Relaxed surfaces of CsSb8Te4Zr12Ge12 (Fmmm)

Miller indices refer to the conventional cell with roughly a = 5.4 Å, b = 16.1 Å, c = 41.6 Å. A slab's termination, or an adsorbate's site, needn't be the most stable one. Unless it was free, the lattice is the bulk crystal's, which may come from another functional.

A (001) slab (1 Cs, 12 Ge, 8 Sb, 4 Te and 12 Zr atoms), relaxed in r2SCAN+rVV10 with the first 21 atoms held:
37
Lattice="5.353 0 0 2.6765 8.0179 0 0 0 34.9028" pbc="T T F"
Zr 0 0 12.386
Zr 2.677 2.667 12.366
Zr 5.353 5.351 12.366
Ge 1.339 1.341 14.556
Ge 4.014 1.341 14.556
Ge 1.338 4.009 14.557
Ge 4.015 4.009 14.557
Ge 4.016 6.677 14.556
Ge 6.69 6.677 14.556
Zr 2.677 0 16.703
Zr 5.353 2.675 16.709
Zr 2.677 5.343 16.709
Sb 0 0 17.943
Sb 2.677 2.673 17.945
Sb 5.353 5.345 17.945
Sb 2.677 0 19.848
Sb 5.353 2.673 19.847
Sb 2.677 5.345 19.847
Zr 0 0 21.089
Zr 2.677 2.675 21.083
Zr 5.353 5.343 21.083
Cs 0 0 8.488
Sb 2.677 0 11.107
Te 5.353 2.684 11.059
Te 2.677 5.334 11.059
Ge 1.342 1.338 23.24
Ge 4.011 1.338 23.24
Ge 1.338 4.009 23.232
Ge 4.015 4.009 23.232
Ge 4.019 6.679 23.24
Ge 6.687 6.679 23.24
Zr 2.677 0 25.438
Zr 5.353 2.681 25.427
Zr 2.677 5.337 25.427
Sb 0 0 26.537
Te 2.677 2.681 26.717
Te 5.353 5.337 26.717
